Relaxed surfaces of N4Hf3K (P63/mmc)

Miller indices refer to the conventional cell with roughly a = 3.2 Å, c = 46.8 Å. A slab's termination, or an adsorbate's site, needn't be the most stable one. Unless it was free, the lattice is the bulk crystal's, which may come from another functional.

A (0001) slab with Hf2K2N3 beyond the crystal's formula (Hf14K6N19), relaxed in r2SCAN+rVV10:
39
Lattice="3.2317 0 0 -1.6159 2.7987 0 0 0 71.3331" pbc="T T F"
K 0 0 7.85
N 0 1.866 9.865
Hf 1.616 0.933 10.882
N 0 0 12.268
Hf 0 1.866 13.703
N 1.616 0.933 14.668
K 0 0 16.812
N 0 1.866 18.901
Hf 1.616 0.933 19.891
N 0 0 21.322
Hf 0 1.866 22.59
N 1.616 0.933 23.975
Hf 0 1.866 25.357
N 0 0 26.624
Hf 1.616 0.933 28.062
N 0 1.866 29.043
K 0 0 31.16
N 1.616 0.933 33.275
Hf 0 1.866 34.25
N 0 0 35.667
Hf 1.616 0.933 37.084
N 0 1.866 38.058
K 0 0 40.173
N 1.616 0.933 42.29
Hf 0 1.866 43.271
N 0 0 44.709
Hf 1.616 0.933 45.976
N 0 1.866 47.359
Hf 1.616 0.933 48.743
N 0 0 50.011
Hf 0 1.866 51.442
N 1.616 0.933 52.433
K 0 0 54.521
N 0 1.866 56.665
Hf 1.616 0.933 57.63
N 0 0 59.065
Hf 0 1.866 60.452
N 1.616 0.933 61.468
K 0 0 63.483
